Relaxed surfaces of CaLa2O2 (I4/mmm)

Miller indices refer to the conventional cell with roughly a = 4.2 Å, c = 17.6 Å. A slab's termination, or an adsorbate's site, needn't be the most stable one. Unless it was free, the lattice is the bulk crystal's, which may come from another functional.

A (001) slab (2 Ca, 4 La and 4 O atoms, net moment 2.6 μB), relaxed in r2SCAN with the first 4 atoms held:
10
Lattice="4.161 0 0 0 4.161 0 0 0 29.9873" pbc="T T F"
O 2.081 0 12.216
O 0 2.081 12.216
La 0 0 13.374
Ca 2.081 2.081 16.613
Ca 0 0 7.882
La 2.081 2.081 11.034
La 0 0 19.87
O 2.081 0 21.036
O 0 2.081 21.036
La 2.081 2.081 22.183

A (103) slab (4 Ca, 8 La and 8 O atoms, net moment 2.3 μB), relaxed in r2SCAN:
20
Lattice="4.161 0 0 -2.0805 10.783 0 0 0 27.5158" pbc="T T F"
O 2.081 3.555 7.932
La 0 4.424 8.47
La 2.081 1.408 8.884
Ca 2.081 8.271 8.919
O 0 2.325 9.488
O 2.081 1.188 11.199
La 0 2.136 11.903
Ca 2.081 5.862 12.072
La 0 9.808 12.236
O 2.081 10.775 12.913
O 0 9.531 14.603
La 2.081 10.498 15.28
Ca 2.081 3.661 15.444
La 0 7.387 15.612
O 2.081 8.335 16.317
O 0 7.198 18.028
Ca 2.081 1.252 18.597
La 2.081 8.115 18.632
La 0 5.1 19.046
O 2.081 5.968 19.584

A (107) slab (5 Ca, 10 La and 10 O atoms, net moment 0.1 μB), relaxed in r2SCAN:
25
Lattice="4.161 0 0 -2.0805 17.0122 0 0 0 25.318" pbc="T T F"
La 0 16.978 7.947
O 2.081 2.265 8.067
Ca 2.081 9.615 8.692
O 0 0.478 8.876
La 0 2.838 8.948
O 0 15.69 9.88
La 0 13.268 10.02
Ca 2.081 6.274 10.649
O 2.081 13.888 10.961
La 2.081 16.271 10.952
O 0 12.141 12.059
La 0 9.757 12.226
Ca 2.081 2.764 12.659
La 2.081 12.783 13.092
O 2.081 10.398 13.259
La 0 6.268 14.366
O 0 8.651 14.357
Ca 0 16.266 14.669
La 2.081 9.271 15.298
O 2.081 6.85 15.438
La 0 2.689 16.37
O 0 5.05 16.442
Ca 0 12.924 16.626
O 2.081 3.262 17.251
La 2.081 5.561 17.371

A (104) slab (14 Ca, 28 La and 28 O atoms, net moment 7 μB), relaxed in r2SCAN:
70
Lattice="4.161 0 0 0 48.4268 0 0 0 26.2173" pbc="T T F"
O 2.081 27.328 7.929
O 2.081 3.205 8.004
Ca 0 21.17 8.137
La 2.081 25.068 8.537
La 2.081 0.973 8.572
La 0 28.122 8.587
La 0 4.005 8.689
O 0 1.743 9.315
O 0 25.892 9.276
Ca 2.081 7.773 9.512
O 0 13.894 9.451
O 0 38.012 9.46
Ca 2.081 31.865 9.59
La 0 11.634 10.073
La 2.081 14.68 10.091
La 0 35.761 10.117
La 2.081 38.8 10.109
O 2.081 0.278 10.787
O 2.081 12.457 10.807
O 2.081 24.496 10.779
O 2.081 36.592 10.849
Ca 0 18.463 10.965
Ca 0 42.584 11.064
La 2.081 22.207 11.561
La 0 25.346 11.632
La 2.081 46.433 11.573
La 0 1.156 11.659
Ca 2.081 4.957 12.316
O 0 11.064 12.337
O 0 23.1 12.341
O 0 47.275 12.334
Ca 2.081 29.111 12.398
O 0 35.199 12.377
La 0 8.759 13.004
La 0 32.89 13.047
La 2.081 11.912 13.17
La 2.081 36.043 13.213
O 2.081 9.603 13.841
Ca 0 15.691 13.819
O 2.081 21.702 13.876
O 2.081 33.737 13.88
Ca 0 39.845 13.902
O 2.081 45.954 13.883
La 2.081 19.456 14.585
La 2.081 43.646 14.558
La 0 46.796 14.645
La 0 22.595 14.657
Ca 2.081 2.218 15.153
Ca 2.081 26.339 15.253
O 0 8.21 15.368
O 0 20.306 15.438
O 0 32.345 15.41
O 0 44.524 15.431
La 0 6.002 16.108
La 2.081 9.041 16.1
La 0 30.121 16.126
La 2.081 33.167 16.145
Ca 0 12.937 16.627
Ca 0 37.029 16.705
O 2.081 6.79 16.757
O 2.081 30.907 16.766
O 2.081 18.91 16.942
O 2.081 43.059 16.902
La 2.081 40.797 17.528
La 2.081 16.68 17.631
La 0 43.829 17.645
La 0 19.733 17.68
Ca 2.081 23.632 18.08
O 0 41.597 18.213
O 0 17.474 18.288

A (104) slab (7 Ca, 14 La and 14 O atoms, net moment 2.4 μB), relaxed in r2SCAN with the first 12 atoms held:
35
Lattice="4.161 0 0 0 24.2134 0 0 0 26.2173" pbc="T T F"
La 0 1.174 11.638
La 2.081 22.275 11.557
Ca 2.081 4.956 12.353
O 0 11.009 12.353
O 0 23.116 12.353
La 0 8.738 13.068
La 2.081 11.85 13.149
O 2.081 9.579 13.864
Ca 0 15.633 13.864
O 2.081 21.686 13.864
La 2.081 19.415 14.579
La 0 22.527 14.66
O 2.081 3.21 7.963
La 2.081 0.983 8.544
La 0 4.018 8.634
O 0 1.772 9.293
O 0 13.841 9.472
Ca 2.081 7.722 9.579
La 0 11.578 10.069
La 2.081 14.628 10.151
O 2.081 0.324 10.766
O 2.081 12.381 10.801
Ca 0 18.412 11.11
Ca 2.081 2.129 15.235
O 0 8.186 15.418
O 0 20.259 15.428
La 0 5.951 16.109
La 2.081 9.003 16.152
O 2.081 6.737 16.75
Ca 0 12.859 16.658
O 2.081 18.877 16.943
La 2.081 16.634 17.587
La 0 19.68 17.679
Ca 2.081 23.597 18.06
O 0 17.42 18.27

A (102) slab (6 Ca, 12 La and 12 O atoms, net moment 0.5 μB), relaxed in r2SCAN:
30
Lattice="4.161 0 0 0 19.4555 0 0 0 26.0335" pbc="T T F"
La 0 10.732 7.923
O 2.081 11.575 8.3
O 2.081 2.175 8.423
Ca 2.081 6.939 8.564
La 0 3.131 8.801
La 2.081 0.243 9.749
O 0 1.247 10.188
O 0 10.981 10.17
Ca 0 15.858 10.467
La 2.081 12.057 10.621
La 0 9.047 11.614
Ca 2.081 5.221 12.049
O 2.081 0.417 12.073
O 2.081 10.136 12.06
La 0 1.494 12.599
La 2.081 17.9 13.435
O 0 9.258 13.973
Ca 0 14.173 13.984
O 0 18.977 13.961
La 2.081 10.347 14.419
La 0 7.337 15.413
Ca 2.081 3.536 15.566
O 2.081 18.147 15.845
O 2.081 8.413 15.864
La 0 19.151 16.285
La 2.081 16.263 17.232
Ca 0 12.455 17.469
O 0 17.218 17.611
O 0 7.819 17.733
La 2.081 8.662 18.111

A (105) slab (8 Ca, 16 La and 16 O atoms, net moment 4.3 μB), relaxed in r2SCAN:
40
Lattice="4.161 0 0 0 27.2418 0 0 0 26.3845" pbc="T T F"
Ca 0 27.004 8.122
O 2.081 5.905 8.56
O 0 19.653 8.71
La 2.081 3.597 8.928
La 0 17.373 9.069
La 0 6.628 9.295
La 2.081 20.38 9.45
O 0 4.337 9.749
O 2.081 18.076 9.879
Ca 2.081 10.257 10.727
Ca 0 24.016 10.655
O 2.081 2.791 11.099
O 0 16.478 11.204
La 2.081 0.429 11.633
La 0 14.1 11.645
La 0 3.542 12.035
La 2.081 17.226 12.163
O 0 1.233 12.503
O 2.081 14.843 12.532
Ca 2.081 7.219 13.178
Ca 0 20.933 13.206
O 0 13.308 13.852
O 2.081 26.919 13.882
La 0 10.926 14.222
La 2.081 24.609 14.35
La 2.081 14.051 14.739
La 0 0.48 14.751
O 2.081 11.674 15.181
O 0 25.36 15.286
Ca 2.081 4.136 15.73
Ca 0 17.894 15.658
O 0 10.075 16.505
O 2.081 23.814 16.636
La 0 7.771 16.934
La 2.081 21.523 17.089
La 2.081 10.778 17.315
La 0 24.555 17.457
O 2.081 8.498 17.674
O 0 22.246 17.825
Ca 2.081 1.148 18.263

A (105) slab (4 Ca, 8 La and 8 O atoms, net moment 2.1 μB), relaxed in r2SCAN with the first 8 atoms held:
20
Lattice="4.161 0 0 -2.0805 13.6209 0 0 0 25.713" pbc="T T F"
O 2.081 2.838 11.178
La 2.081 0.502 11.636
La 0 3.586 12.062
O 0 1.249 12.521
Ca 2.081 7.265 13.192
O 0 13.281 13.864
La 0 10.945 14.323
La 0 0.408 14.748
Ca 2.081 13.447 8.137
O 2.081 5.962 8.604
La 2.081 3.655 8.971
La 0 6.684 9.332
O 0 4.386 9.772
Ca 2.081 10.388 10.621
O 2.081 11.686 15.277
Ca 2.081 4.196 15.615
O 0 10.095 16.587
La 0 7.785 16.984
La 2.081 10.793 17.415
O 2.081 8.515 17.744

A (219) slab (8 Ca, 16 La and 16 O atoms, net moment 2.6 μB), relaxed in r2SCAN:
40
Lattice="9.3044 0 0 -2.7913 12.1424 0 0 0 25.7466" pbc="T T F"
O -0.996 8.324 7.922
La 0.727 6.95 8.201
La -0.037 10.443 8.35
Ca 1.772 2.799 8.448
O 1.67 8.902 8.505
O 4.786 9.688 9.25
La 6.475 8.207 9.321
Ca 7.4 4.024 9.676
La 5.617 11.791 9.712
O -1.828 10.308 9.796
O 0.93 10.981 10.389
La 2.836 9.449 10.463
Ca 3.628 5.223 11.037
La 4.63 0.946 11.06
O 3.715 11.639 11.089
O 0.013 0.039 11.839
La -0.892 10.696 11.957
Ca -0.066 6.456 12.218
O 2.802 0.674 12.535
La 0.945 2.169 12.463
O 5.572 1.3 13.212
La 4.637 11.948 13.284
Ca 5.649 7.661 13.528
La 6.474 3.421 13.79
O 8.361 1.936 13.908
La 3.744 1.029 14.686
O 1.868 2.478 14.658
Ca 1.955 8.893 14.709
La 2.746 4.667 15.284
O 4.653 3.136 15.357
La -0.034 2.325 16.035
O 7.411 3.808 15.95
Ca -1.817 10.092 16.071
La -0.892 5.909 16.425
O 0.796 4.429 16.497
O 3.913 5.215 17.242
Ca 3.811 11.318 17.299
La 5.619 3.673 17.397
La 4.855 7.167 17.545
O 6.578 5.792 17.825

A (102) slab (12 Ca, 24 La and 24 O atoms, net moment 1.2 μB), relaxed in r2SCAN:
60
Lattice="4.161 0 0 0 38.911 0 0 0 26.9235" pbc="T T F"
O 2.081 4.282 7.983
O 2.081 23.237 8.064
Ca 2.081 27.887 8.324
La 0 24.205 8.416
La 0 5.139 8.472
La 2.081 2.186 9.165
La 2.081 21.321 9.386
O 0 3.171 9.618
O 0 32.523 9.734
O 0 22.356 9.836
Ca 0 37.295 9.826
O 0 12.738 9.898
Ca 0 17.527 10.067
La 2.081 33.428 10.103
La 2.081 13.688 10.302
La 0 30.503 10.902
La 0 10.763 11.138
O 2.081 31.517 11.436
O 2.081 2.267 11.484
O 2.081 11.748 11.604
Ca 2.081 6.994 11.697
O 2.081 21.525 11.715
Ca 2.081 26.34 11.695
La 0 3.336 12.058
La 0 22.573 12.239
La 2.081 0.339 12.905
La 2.081 19.575 13.116
O 0 30.6 13.297
O 0 1.407 13.433
Ca 0 35.503 13.364
O 0 10.929 13.49
Ca 0 15.744 13.56
O 0 20.647 13.626
La 2.081 31.672 13.807
La 2.081 11.997 14.018
La 0 28.674 14.685
La 0 9 14.866
Ca 2.081 5.342 15.226
Ca 2.081 24.907 15.229
O 2.081 29.722 15.208
O 2.081 0.588 15.32
O 2.081 10.069 15.439
O 2.081 19.73 15.487
La 0 1.573 15.785
La 0 20.744 16.021
La 2.081 37.559 16.622
La 2.081 17.819 16.82
Ca 0 33.72 16.857
O 0 38.509 17.025
Ca 0 13.952 17.097
O 0 28.891 17.087
O 0 18.724 17.19
O 0 9.165 17.305
La 2.081 29.926 17.537
La 2.081 10.15 17.758
La 0 7.197 18.451
La 0 27.042 18.507
Ca 2.081 23.36 18.599
O 2.081 8.054 18.94
O 2.081 28.01 18.86

A (112) slab (4 Ca, 8 La and 8 O atoms, net moment 0.7 μB), relaxed in r2SCAN:
20
Lattice="5.8846 0 0 0 9.2721 0 0 0 26.066" pbc="T T F"
La 0 5.29 8.135
O 1.353 3.794 8.891
O 4.531 3.794 8.891
Ca 2.942 8.118 9.429
La 0 2.146 9.85
La 2.942 4.266 10.501
O 1.454 2.706 11.612
O 4.431 2.706 11.612
Ca 0 7.296 11.782
La 2.942 1.219 12.703
La 0 3.385 13.363
Ca 2.942 6.579 14.284
O 1.488 1.897 14.454
O 4.396 1.897 14.454
La 0 0.338 15.565
La 2.942 2.458 16.216
Ca 0 5.758 16.637
O 1.589 0.81 17.175
O 4.296 0.81 17.175
La 2.942 8.586 17.931

A (215) slab (7 Ca, 14 La and 14 O atoms, net moment 4.7 μB), relaxed in r2SCAN:
35
Lattice="9.3044 0 0 -4.6522 9.9478 0 0 0 26.8933" pbc="T T F"
La 4.414 5.115 8.068
O 2.756 6.546 8.13
O 5.388 6.836 8.924
Ca 1.726 2.105 9.118
La 3.751 8.449 9.181
La 0.904 6.07 9.444
O -0.808 7.452 9.83
Ca 7.319 2.737 10.403
O 1.889 7.951 10.487
La -2.736 6.867 10.942
La -0.031 9.363 10.854
O 4.653 8.323 11.315
Ca 3.669 3.619 11.919
O -1.863 8.734 12.194
La 0.931 0.222 12.525
La 2.804 7.688 12.685
O 0.932 9.124 13.01
Ca 0 4.351 13.447
O 3.72 9.526 13.883
La 6.5 1.014 14.208
La -0.931 8.481 14.368
O -2.789 9.917 14.699
Ca 5.635 5.083 14.974
O 4.651 0.38 15.578
La 2.736 1.836 15.952
La 4.683 9.287 16.04
O 7.416 0.752 16.407
Ca 1.985 5.966 16.49
O 0.808 1.251 17.063
La -0.904 2.633 17.45
La 5.554 0.254 17.712
Ca -1.726 6.598 17.775
O 3.917 1.867 17.969
O 6.549 2.157 18.763
La 4.89 3.587 18.825

A (110) slab (8 Ca, 16 La and 16 O atoms, net moment 5.4 μB), relaxed in r2SCAN:
40
Lattice="5.8846 0 0 0 17.5858 0 0 0 27.4092" pbc="T T F"
La 0 5.64 8.095
La 0 11.946 8.095
Ca 2.942 8.793 8.336
O 1.355 4.488 9.311
O 4.53 4.488 9.311
O 1.355 13.097 9.311
O 4.53 13.097 9.311
La 0 3.228 10.747
La 2.942 5.463 10.686
La 2.942 12.123 10.686
La 0 14.358 10.747
Ca 0 8.793 10.811
Ca 2.942 0 11.264
O 1.458 4.324 12.232
O 4.427 4.324 12.232
O 1.458 13.262 12.232
O 4.427 13.262 12.232
Ca 2.942 8.793 13.513
La 2.942 3.25 13.741
La 0 5.543 13.668
La 0 12.043 13.668
La 2.942 14.336 13.741
Ca 0 0 13.896
O 1.485 4.469 15.177
O 4.4 4.469 15.177
O 1.485 13.117 15.177
O 4.4 13.117 15.177
Ca 0 8.793 16.145
Ca 2.942 0 16.599
La 0 3.33 16.723
La 2.942 5.565 16.662
La 2.942 12.021 16.662
La 0 14.256 16.723
O 1.587 4.305 18.098
O 4.297 4.305 18.098
O 1.587 13.281 18.098
O 4.297 13.281 18.098
Ca 0 0 19.073
La 2.942 3.153 19.314
La 2.942 14.433 19.314

A (116) slab (5 Ca, 10 La and 10 O atoms, net moment 2.1 μB), relaxed in r2SCAN:
25
Lattice="5.8846 0 0 0 12.4591 0 0 0 24.3818" pbc="T T F"
La 0 3.722 8.021
O 1.37 2.017 8.067
O 4.514 2.017 8.067
La 0 0.158 8.196
Ca 0 7.996 8.376
La 2.942 1.772 9.755
O 1.473 12.295 9.962
O 4.412 12.295 9.962
Ca 2.942 6.049 10.306
La 2.942 10.457 10.334
La 0 12.193 11.865
Ca 0 4.121 12.191
O 1.479 10.351 12.191
O 4.406 10.351 12.191
La 0 8.508 12.516
La 2.942 10.244 14.048
Ca 2.942 2.193 14.076
O 1.473 8.406 14.42
O 4.412 8.406 14.42
La 2.942 6.47 14.627
Ca 0 0.246 16.005
La 0 8.084 16.186
O 1.37 6.225 16.315
O 4.514 6.225 16.315
La 0 4.52 16.361
